Relaxed structures from a DFT study of CH3NHCH2 adsorbed on Ru(10-11)

They can include metastable forms and reference structures, such as a clean host or a free molecule. Learned potentials proposed many of the starting structures, and made any amorphous part.

A slab (C2H6NRu56), relaxed in rev-vdW-DF2 with the first 28 atoms held:
65
Lattice="9.7555 0 0 -4.8777 9.4871 0 0 0 25" pbc="T T F"
Ru 3.493 0 6
Ru 8.371 1.355 6
Ru 3.493 2.711 6
Ru -1.385 4.066 6
Ru 3.493 5.421 6
Ru -1.385 6.777 6
Ru 3.493 8.132 6
Ru 0.866 0 6.343
Ru 5.743 1.355 6.343
Ru 0.866 2.711 6.343
Ru 5.744 4.066 6.343
Ru 0.866 5.421 6.343
Ru 5.744 6.777 6.343
Ru 0.866 8.132 6.343
Ru 7.241 0 8.058
Ru 2.363 1.355 8.058
Ru 7.241 2.711 8.058
Ru 2.363 4.066 8.058
Ru -2.515 5.421 8.058
Ru 2.363 6.777 8.058
Ru -2.515 8.132 8.058
Ru 4.614 0 8.401
Ru -0.264 1.355 8.401
Ru 4.614 2.711 8.401
Ru -0.264 4.066 8.401
Ru 4.614 5.421 8.401
Ru -0.264 6.777 8.401
Ru 4.614 8.132 8.401
Ru 6.102 1.361 10.145
Ru 6.1 4.071 10.149
Ru 1.222 5.427 10.15
Ru 1.227 8.144 10.149
Ru 1.232 0.007 10.173
Ru 1.222 2.727 10.155
Ru 6.103 6.785 10.153
Ru 8.368 0.012 10.491
Ru 3.468 1.363 10.492
Ru -1.379 2.705 10.496
Ru 3.472 4.069 10.491
Ru -1.405 5.426 10.489
Ru 3.473 6.779 10.483
Ru -1.391 8.12 10.465
Ru 4.995 0 12.142
Ru 5.024 2.714 12.139
Ru 0.119 4.1 12.144
Ru 5.013 5.42 12.145
Ru 0.122 6.793 12.147
Ru 4.992 8.103 12.138
Ru 0.124 1.349 12.196
Ru 7.2 1.36 12.422
Ru 7.216 4.077 12.428
Ru 2.335 5.453 12.42
Ru -2.536 6.783 12.429
Ru 2.335 8.143 12.427
Ru 2.337 0.006 12.482
Ru 2.4 2.761 12.467
C 1.337 0.97 14.152
H 0.204 1.174 14.178
N 2.025 2.23 14.516
H 1.443 0.188 14.927
H 1.363 2.915 14.901
H 3.89 1.375 14.972
C 3.171 2.067 15.431
H 3.658 3.039 15.574
H 2.833 1.663 16.401

A slab (C2H6NRu56), relaxed in rev-vdW-DF2 with the first 28 atoms held:
65
Lattice="9.7555 0 0 -4.8777 9.4871 0 0 0 25" pbc="T T F"
Ru 3.493 0 6
Ru 8.371 1.355 6
Ru 3.493 2.711 6
Ru -1.385 4.066 6
Ru 3.493 5.421 6
Ru -1.385 6.777 6
Ru 3.493 8.132 6
Ru 0.866 0 6.343
Ru 5.743 1.355 6.343
Ru 0.866 2.711 6.343
Ru 5.744 4.066 6.343
Ru 0.866 5.421 6.343
Ru 5.744 6.777 6.343
Ru 0.866 8.132 6.343
Ru 7.241 0 8.058
Ru 2.363 1.355 8.058
Ru 7.241 2.711 8.058
Ru 2.363 4.066 8.058
Ru -2.515 5.421 8.058
Ru 2.363 6.777 8.058
Ru -2.515 8.132 8.058
Ru 4.614 0 8.401
Ru -0.264 1.355 8.401
Ru 4.614 2.711 8.401
Ru -0.264 4.066 8.401
Ru 4.614 5.421 8.401
Ru -0.264 6.777 8.401
Ru 4.614 8.132 8.401
Ru 1.231 0.007 10.149
Ru 1.222 2.715 10.147
Ru 6.1 4.074 10.147
Ru 6.098 1.369 10.157
Ru 1.223 5.426 10.151
Ru 6.098 6.788 10.151
Ru 1.222 8.139 10.16
Ru 8.35 0.011 10.492
Ru 3.497 1.352 10.49
Ru 8.353 2.714 10.493
Ru 3.473 4.078 10.485
Ru -1.406 5.422 10.484
Ru 3.477 6.784 10.498
Ru -1.386 8.144 10.489
Ru 0.142 1.356 12.142
Ru 4.993 2.749 12.137
Ru 0.137 4.062 12.146
Ru 0.111 6.74 12.134
Ru 5.01 8.14 12.147
Ru 5.011 5.433 12.153
Ru 0.163 9.474 12.202
Ru 2.336 0.01 12.423
Ru 2.341 2.711 12.425
Ru 7.215 4.097 12.42
Ru 2.344 5.407 12.429
Ru -2.541 6.794 12.425
Ru 7.272 1.405 12.467
Ru 2.354 8.092 12.454
C 1.111 9.236 14.138
H 1.838 8.381 14.37
N 6.694 1 14.49
H 6.003 1.722 14.729
H 0.262 9.008 14.808
H 8.493 0.194 15.222
C 7.72 0.902 15.549
H 8.182 1.887 15.69
H 7.268 0.553 16.494

A slab (C2H6NRu56), relaxed in rev-vdW-DF2 with the first 28 atoms held:
65
Lattice="9.7555 0 0 -4.8777 9.4871 0 0 0 25" pbc="T T F"
Ru 3.493 0 6
Ru 8.371 1.355 6
Ru 3.493 2.711 6
Ru -1.385 4.066 6
Ru 3.493 5.421 6
Ru -1.385 6.777 6
Ru 3.493 8.132 6
Ru 0.866 0 6.343
Ru 5.743 1.355 6.343
Ru 0.866 2.711 6.343
Ru 5.744 4.066 6.343
Ru 0.866 5.421 6.343
Ru 5.744 6.777 6.343
Ru 0.866 8.132 6.343
Ru 7.241 0 8.058
Ru 2.363 1.355 8.058
Ru 7.241 2.711 8.058
Ru 2.363 4.066 8.058
Ru -2.515 5.421 8.058
Ru 2.363 6.777 8.058
Ru -2.515 8.132 8.058
Ru 4.614 0 8.401
Ru -0.264 1.355 8.401
Ru 4.614 2.711 8.401
Ru -0.264 4.066 8.401
Ru 4.614 5.421 8.401
Ru -0.264 6.777 8.401
Ru 4.614 8.132 8.401
Ru 6.102 1.366 10.146
Ru 6.107 4.069 10.147
Ru 1.225 8.143 10.149
Ru -3.653 9.485 10.149
Ru 1.232 2.719 10.174
Ru 1.225 5.429 10.151
Ru 6.1 6.785 10.152
Ru 8.379 0.019 10.5
Ru 3.468 1.357 10.491
Ru -1.385 2.706 10.493
Ru 3.486 4.088 10.462
Ru -1.403 5.431 10.482
Ru 3.472 6.785 10.488
Ru -1.402 8.137 10.489
Ru 5.024 0.01 12.141
Ru 4.995 2.722 12.144
Ru 0.112 4.106 12.139
Ru 5.003 5.418 12.143
Ru 0.134 6.79 12.15
Ru 4.997 8.111 12.144
Ru 0.131 1.375 12.201
Ru 7.202 1.366 12.423
Ru 7.213 4.069 12.427
Ru 2.342 5.428 12.425
Ru -2.538 6.758 12.424
Ru 2.339 8.134 12.429
Ru 2.342 2.725 12.482
Ru -2.484 9.44 12.461
H 0.266 1.501 14.185
C 1.384 1.778 14.165
N 2.13 0.55 14.513
H 3.076 0.808 14.815
H 1.435 2.562 14.946
H -4.357 8.826 15.129
C -3.381 9.155 15.514
H -2.749 8.27 15.664
H 1.358 0.202 16.469

A slab (C2H6NRu56), relaxed in rev-vdW-DF2 with the first 28 atoms held:
65
Lattice="9.7555 0 0 -4.8777 9.4871 0 0 0 25" pbc="T T F"
Ru 3.493 0 6
Ru 8.371 1.355 6
Ru 3.493 2.711 6
Ru -1.385 4.066 6
Ru 3.493 5.421 6
Ru -1.385 6.777 6
Ru 3.493 8.132 6
Ru 0.866 0 6.343
Ru 5.743 1.355 6.343
Ru 0.866 2.711 6.343
Ru 5.744 4.066 6.343
Ru 0.866 5.421 6.343
Ru 5.744 6.777 6.343
Ru 0.866 8.132 6.343
Ru 7.241 0 8.058
Ru 2.363 1.355 8.058
Ru 7.241 2.711 8.058
Ru 2.363 4.066 8.058
Ru -2.515 5.421 8.058
Ru 2.363 6.777 8.058
Ru -2.515 8.132 8.058
Ru 4.614 0 8.401
Ru -0.264 1.355 8.401
Ru 4.614 2.711 8.401
Ru -0.264 4.066 8.401
Ru 4.614 5.421 8.401
Ru -0.264 6.777 8.401
Ru 4.614 8.132 8.401
Ru 1.232 0.006 10.146
Ru 1.219 5.43 10.147
Ru 6.109 1.361 10.15
Ru 1.223 2.715 10.156
Ru 6.096 4.073 10.153
Ru 6.101 6.788 10.159
Ru 1.23 8.143 10.167
Ru 8.353 0.008 10.475
Ru 3.481 1.367 10.478
Ru 8.345 2.714 10.498
Ru 3.474 4.079 10.486
Ru -1.406 5.416 10.486
Ru 3.46 6.789 10.501
Ru -1.387 8.129 10.481
Ru 4.973 0.015 12.132
Ru 0.158 1.365 12.128
Ru 5.006 2.722 12.143
Ru 0.134 4.065 12.147
Ru 5.01 5.435 12.146
Ru 0.124 6.772 12.139
Ru 5.036 8.131 12.13
Ru 2.353 0.005 12.431
Ru 2.356 2.716 12.434
Ru 7.218 4.078 12.428
Ru 2.334 5.404 12.42
Ru -2.525 6.782 12.436
Ru 7.221 1.394 12.478
Ru 2.376 8.118 12.555
C 2.852 9.464 14.224
H 7.274 0.983 14.498
N 2.028 8.356 14.631
H 3.871 9.387 14.614
H 1.041 8.601 14.772
H 3.565 7.117 15.338
H 1.912 6.491 15.581
C 2.54 7.391 15.615
H 2.525 7.826 16.628
